Relaxed structures: Pm-3m Fe4N(100) on I41md NbAs(001)

4 cells of Fe4N(100) on 5 of NbAs(001), with [001] along [2-10]; the film is strained by +1.9% and +1.9% in the plane and −2.1% along its normal. The learned potential PET-MAD placed the film on the substrate, for up to three pairs of terminations. DFT then relaxed up to 6 Å on each side of the interface, with the rest of the substrate held and the rest of the film rigid, and the same atoms of each slab alone.

The interface (20 As, 64 Fe, 16 N and 20 Nb atoms), relaxed in r2SCAN+rVV10:
120
Lattice="3.4535 6.9071 0 -6.9071 3.4535 0 0 0 38.4" pbc="T T F"
As -1.729 1.72 6.86
As -5.183 5.173 6.86
As -1.729 5.173 6.86
As 1.724 5.173 6.86
As -1.729 8.627 6.86
Nb -3.453 3.447 7.784
Nb 0 3.447 7.784
Nb -3.453 6.901 7.784
Nb 0 6.901 7.784
Nb -3.453 10.354 7.784
As 0.001 1.72 9.784
As -3.453 5.173 9.784
As 0.001 5.173 9.784
As -3.453 8.627 9.784
As 0.001 8.627 9.784
Nb -5.179 3.448 10.757
Nb -1.725 3.448 10.757
Nb -5.179 6.902 10.757
Nb -1.725 6.902 10.757
Nb 1.728 6.902 10.757
As -3.452 3.449 12.721
As 0.005 3.448 12.712
As -3.452 6.896 12.714
As 0.001 6.908 12.713
As 3.451 6.902 12.712
Nb -1.725 1.73 13.683
Nb -5.18 5.168 13.685
Nb -1.708 5.177 13.689
Nb 1.727 5.175 13.672
Nb -1.742 8.627 13.689
As -5.182 6.859 15.645
As 1.725 6.943 15.64
As -5.227 3.441 15.655
As -1.675 3.455 15.654
As -1.725 6.904 15.677
Nb -0.001 1.718 16.547
Nb -3.491 1.793 16.584
Nb -3.407 5.108 16.581
Nb 0.072 5.223 16.584
Nb -3.529 8.584 16.577
Fe -1.736 6.901 18.329
Fe 1.398 7.602 18.35
Fe -5.864 3.099 18.364
Fe -1.07 3.78 18.356
Fe -4.848 6.19 18.351
Fe -3.468 3.452 18.632
Fe 1.727 5.171 18.617
Fe 0 1.718 19.045
Fe -2.604 5.244 20.028
Fe -0.072 6.024 20.008
Fe -3.39 7.768 20.02
Fe -0.859 8.552 20.029
N -0.927 4.317 20.18
N -4.319 6.096 20.174
N 0.854 7.698 20.17
N -2.537 9.477 20.187
Fe -1.808 2.561 20.486
Fe 0.839 3.526 20.475
Fe -5.112 4.327 20.493
Fe 2.603 6.817 20.481
Fe -0.927 4.415 22.049
Fe -4.217 6.101 22.049
Fe -1.731 6.894 21.998
Fe 0.752 7.692 22.047
Fe -0.007 1.718 22.145
Fe -3.459 3.443 22.136
Fe 1.72 5.169 22.132
Fe -2.538 9.376 22.053
Fe -1.733 2.579 23.901
Fe 0.857 3.443 23.901
Fe -5.187 4.306 23.901
N -0.87 4.306 23.901
Fe -2.597 5.169 23.901
N -4.323 6.033 23.901
Fe -0.006 6.033 23.901
Fe 2.584 6.896 23.901
Fe -3.46 7.76 23.901
N 0.857 7.76 23.901
Fe -0.87 8.623 23.901
N -2.597 9.486 23.901
Fe -0.006 1.716 25.756
Fe -3.46 3.443 25.756
Fe -0.87 4.306 25.756
Fe 1.72 5.169 25.756
Fe -4.323 6.033 25.756
Fe -1.733 6.896 25.756
Fe 0.857 7.76 25.756
Fe -2.597 9.486 25.756
Fe -1.733 2.579 27.612
Fe 0.857 3.443 27.612
Fe -5.187 4.306 27.612
N -0.87 4.306 27.612
Fe -2.597 5.169 27.612
N -4.323 6.033 27.612
Fe -0.006 6.033 27.612
Fe 2.584 6.896 27.612
Fe -3.46 7.76 27.612
N 0.857 7.76 27.612
Fe -0.87 8.623 27.612
N -2.597 9.486 27.612
Fe -0.006 1.716 29.467
Fe -3.46 3.443 29.467
Fe -0.87 4.306 29.467
Fe 1.72 5.169 29.467
Fe -4.323 6.033 29.467
Fe -1.733 6.896 29.467
Fe 0.857 7.76 29.467
Fe -2.597 9.486 29.467
Fe -1.733 2.579 31.322
Fe 0.857 3.443 31.322
Fe -5.187 4.306 31.322
N -0.87 4.306 31.322
Fe -2.597 5.169 31.322
N -4.323 6.033 31.322
Fe -0.006 6.033 31.322
Fe 2.584 6.896 31.322
Fe -3.46 7.76 31.322
N 0.857 7.76 31.322
Fe -0.87 8.623 31.322
N -2.597 9.486 31.322

The strained slab of Pm-3m Fe4N(100) alone (64 Fe and 16 N atoms), relaxed in r2SCAN+rVV10:
80
Lattice="3.4535 6.9071 0 -6.9071 3.4535 0 0 0 26.88" pbc="T T F"
Fe -0.773 4.254 6.888
Fe -4.227 5.981 6.888
Fe 0.954 7.708 6.888
Fe -2.5 9.435 6.888
Fe 0.03 1.695 7.296
Fe -3.423 3.421 7.296
Fe 1.757 5.148 7.296
Fe -1.697 6.875 7.296
N -0.854 4.295 8.81
N -4.308 6.022 8.81
N 0.873 7.749 8.81
N -2.581 9.476 8.81
Fe -1.716 2.568 8.898
Fe 0.876 3.43 8.904
Fe -5.17 4.295 8.898
Fe -2.578 5.157 8.904
Fe 0.011 6.021 8.898
Fe 2.603 6.884 8.904
Fe -3.443 7.748 8.898
Fe -0.851 8.611 8.904
Fe -0.007 1.713 10.707
Fe -3.46 3.44 10.707
Fe -0.87 4.303 10.672
Fe 1.72 5.167 10.707
Fe -4.324 6.03 10.672
Fe -1.734 6.894 10.707
Fe 0.857 7.757 10.672
Fe -2.597 9.483 10.672
Fe -1.744 2.581 12.512
Fe 0.847 3.445 12.512
Fe -5.197 4.308 12.512
N -0.88 4.308 12.512
Fe -2.607 5.171 12.512
N -4.334 6.035 12.512
Fe -0.017 6.035 12.512
Fe 2.573 6.898 12.512
Fe -3.47 7.762 12.512
N 0.847 7.762 12.512
Fe -0.88 8.625 12.512
N -2.607 9.488 12.512
Fe -0.017 1.718 14.368
Fe -3.47 3.445 14.368
Fe -0.88 4.308 14.368
Fe 1.71 5.171 14.368
Fe -4.334 6.035 14.368
Fe -1.744 6.898 14.368
Fe 0.847 7.762 14.368
Fe -2.607 9.488 14.368
Fe -1.744 2.581 16.223
Fe 0.847 3.445 16.223
Fe -5.197 4.308 16.223
N -0.88 4.308 16.223
Fe -2.607 5.171 16.223
N -4.334 6.035 16.223
Fe -0.017 6.035 16.223
Fe 2.573 6.898 16.223
Fe -3.47 7.762 16.223
N 0.847 7.762 16.223
Fe -0.88 8.625 16.223
N -2.607 9.488 16.223
Fe -0.017 1.718 18.078
Fe -3.47 3.445 18.078
Fe -0.88 4.308 18.078
Fe 1.71 5.171 18.078
Fe -4.334 6.035 18.078
Fe -1.744 6.898 18.078
Fe 0.847 7.762 18.078
Fe -2.607 9.488 18.078
Fe -1.744 2.581 19.933
Fe 0.847 3.445 19.933
Fe -5.197 4.308 19.933
N -0.88 4.308 19.933
Fe -2.607 5.171 19.933
N -4.334 6.035 19.933
Fe -0.017 6.035 19.933
Fe 2.573 6.898 19.933
Fe -3.47 7.762 19.933
N 0.847 7.762 19.933
Fe -0.88 8.625 19.933
N -2.607 9.488 19.933

The interface (20 As, 64 Fe, 16 N and 20 Nb atoms), relaxed in r2SCAN+rVV10:
120
Lattice="3.4535 6.9071 0 -6.9071 3.4535 0 0 0 38.4" pbc="T T F"
As -1.729 1.72 6.793
As -5.183 5.173 6.793
As -1.729 5.173 6.793
As 1.724 5.173 6.793
As -1.729 8.627 6.793
Nb -3.453 3.447 7.718
Nb 0 3.447 7.718
Nb -3.453 6.901 7.718
Nb 0 6.901 7.718
Nb -3.453 10.354 7.718
As 0.001 1.72 9.717
As -3.453 5.173 9.717
As 0.001 5.173 9.717
As -3.453 8.627 9.717
As 0.001 8.627 9.717
Nb -5.179 3.448 10.69
Nb -1.725 3.448 10.69
Nb -5.179 6.902 10.69
Nb -1.725 6.902 10.69
Nb 1.728 6.902 10.69
As -3.453 3.448 12.652
As 0.003 3.446 12.652
As -3.443 6.904 12.654
As 0.001 6.901 12.652
As 3.446 6.897 12.654
Nb -1.733 1.729 13.621
Nb -5.179 5.174 13.599
Nb -1.717 5.165 13.622
Nb 1.729 5.168 13.632
Nb -1.727 8.633 13.631
As -1.727 3.446 15.607
As -5.192 3.505 15.59
As -5.166 6.842 15.59
As -1.66 6.896 15.592
As 1.66 6.906 15.591
Nb -3.453 8.628 16.478
Nb -0.071 1.664 16.576
Nb -3.53 1.778 16.587
Nb 0.077 5.115 16.584
Nb -3.381 5.229 16.575
N -0.691 0.951 18.498
N -4.155 2.406 18.503
Fe -5.855 3.523 18.492
N 0.687 4.492 18.503
N -2.776 5.949 18.498
Fe -4.524 6.826 18.483
Fe 1.828 6.066 18.557
Fe -1.843 7.743 18.562
Fe -2.413 1.625 18.992
Fe 0.018 2.753 18.977
Fe -3.487 4.145 18.975
Fe -1.054 5.274 18.988
Fe -0.671 0.756 20.434
Fe -4.417 2.434 20.424
Fe 0.955 4.465 20.423
Fe -2.797 6.142 20.433
Fe -3.459 8.63 20.422
Fe -5.187 5.177 20.525
Fe -1.734 3.451 20.647
Fe -0.006 6.902 20.561
N -0.859 0.866 22.267
Fe -2.592 1.702 22.267
N -4.316 2.572 22.266
Fe 0.008 2.596 22.257
Fe -6.039 3.442 22.339
Fe -3.476 4.306 22.257
N 0.849 4.328 22.266
Fe -0.875 5.199 22.267
N -2.608 6.036 22.266
Fe 1.742 6.041 22.338
Fe -4.335 6.913 22.339
Fe -1.756 7.766 22.337
Fe -0.871 0.861 24.109
Fe -4.324 2.588 24.109
Fe -1.734 3.451 24.109
Fe 0.856 4.314 24.109
Fe -5.188 5.178 24.109
Fe -2.598 6.041 24.109
Fe -0.007 6.905 24.109
Fe -3.461 8.631 24.109
N -0.871 0.861 25.964
Fe -2.598 1.724 25.964
N -4.324 2.588 25.964
Fe -0.007 2.588 25.964
Fe -6.051 3.451 25.964
Fe -3.461 4.314 25.964
N 0.856 4.314 25.964
Fe -0.871 5.178 25.964
N -2.598 6.041 25.964
Fe 1.719 6.041 25.964
Fe -4.324 6.905 25.964
Fe -1.734 7.768 25.964
Fe -0.871 0.861 27.819
Fe -4.324 2.588 27.819
Fe -1.734 3.451 27.819
Fe 0.856 4.314 27.819
Fe -5.188 5.178 27.819
Fe -2.598 6.041 27.819
Fe -0.007 6.905 27.819
Fe -3.461 8.631 27.819
N -0.871 0.861 29.674
Fe -2.598 1.724 29.674
N -4.324 2.588 29.674
Fe -0.007 2.588 29.674
Fe -6.051 3.451 29.674
Fe -3.461 4.314 29.674
N 0.856 4.314 29.674
Fe -0.871 5.178 29.674
N -2.598 6.041 29.674
Fe 1.719 6.041 29.674
Fe -4.324 6.905 29.674
Fe -1.734 7.768 29.674
Fe -0.871 0.861 31.529
Fe -4.324 2.588 31.529
Fe -1.734 3.451 31.529
Fe 0.856 4.314 31.529
Fe -5.188 5.178 31.529
Fe -2.598 6.041 31.529
Fe -0.007 6.905 31.529
Fe -3.461 8.631 31.529

The strained slab of Pm-3m Fe4N(100) alone (64 Fe and 16 N atoms), relaxed in r2SCAN+rVV10:
80
Lattice="3.4535 6.9071 0 -6.9071 3.4535 0 0 0 26.88" pbc="T T F"
N -0.881 0.861 6.868
N -4.335 2.588 6.868
N 0.845 4.314 6.868
N -2.608 6.041 6.868
Fe -2.61 1.72 7.248
Fe -0.014 2.586 7.179
Fe -6.064 3.446 7.248
Fe -3.468 4.312 7.18
Fe -0.883 5.173 7.248
Fe 1.712 6.039 7.179
Fe -4.337 6.9 7.248
Fe -1.741 7.766 7.179
Fe -0.879 0.864 8.821
Fe -4.332 2.591 8.821
Fe 0.848 4.318 8.821
Fe -2.606 6.044 8.821
Fe -1.742 3.454 8.936
Fe -5.196 5.181 8.936
Fe -0.016 6.908 8.936
Fe -3.469 8.635 8.936
N -0.877 0.863 10.675
Fe -2.604 1.726 10.666
N -4.33 2.59 10.675
Fe -0.013 2.59 10.67
Fe -6.057 3.453 10.666
Fe -3.466 4.316 10.67
N 0.85 4.317 10.675
Fe -0.877 5.18 10.666
N -2.603 6.043 10.675
Fe 1.714 6.043 10.67
Fe -4.33 6.906 10.666
Fe -1.74 7.77 10.67
Fe -0.876 0.863 12.512
Fe -4.33 2.589 12.512
Fe -1.74 3.453 12.512
Fe 0.85 4.316 12.512
Fe -5.193 5.18 12.512
Fe -2.603 6.043 12.512
Fe -0.013 6.906 12.512
Fe -3.467 8.633 12.512
N -0.876 0.863 14.368
Fe -2.603 1.726 14.368
N -4.33 2.589 14.368
Fe -0.013 2.589 14.368
Fe -6.057 3.453 14.368
Fe -3.467 4.316 14.368
N 0.85 4.316 14.368
Fe -0.876 5.18 14.368
N -2.603 6.043 14.368
Fe 1.714 6.043 14.368
Fe -4.33 6.906 14.368
Fe -1.74 7.77 14.368
Fe -0.876 0.863 16.223
Fe -4.33 2.589 16.223
Fe -1.74 3.453 16.223
Fe 0.85 4.316 16.223
Fe -5.193 5.18 16.223
Fe -2.603 6.043 16.223
Fe -0.013 6.906 16.223
Fe -3.467 8.633 16.223
N -0.876 0.863 18.078
Fe -2.603 1.726 18.078
N -4.33 2.589 18.078
Fe -0.013 2.589 18.078
Fe -6.057 3.453 18.078
Fe -3.467 4.316 18.078
N 0.85 4.316 18.078
Fe -0.876 5.18 18.078
N -2.603 6.043 18.078
Fe 1.714 6.043 18.078
Fe -4.33 6.906 18.078
Fe -1.74 7.77 18.078
Fe -0.876 0.863 19.933
Fe -4.33 2.589 19.933
Fe -1.74 3.453 19.933
Fe 0.85 4.316 19.933
Fe -5.193 5.18 19.933
Fe -2.603 6.043 19.933
Fe -0.013 6.906 19.933
Fe -3.467 8.633 19.933
